Relaxed crystal structures

Zn2SeS (P-4m2), no spin, relaxed in r2SCAN:
{"group": "P-4m2", "cell": {"a": 3.908, "c": 5.526}, "sites": [["Zn", "2g", 0, 0.5, 0.2371], ["S", "1a", 0, 0, 0], ["Se", "1c", 0.5, 0.5, 0.5]]}
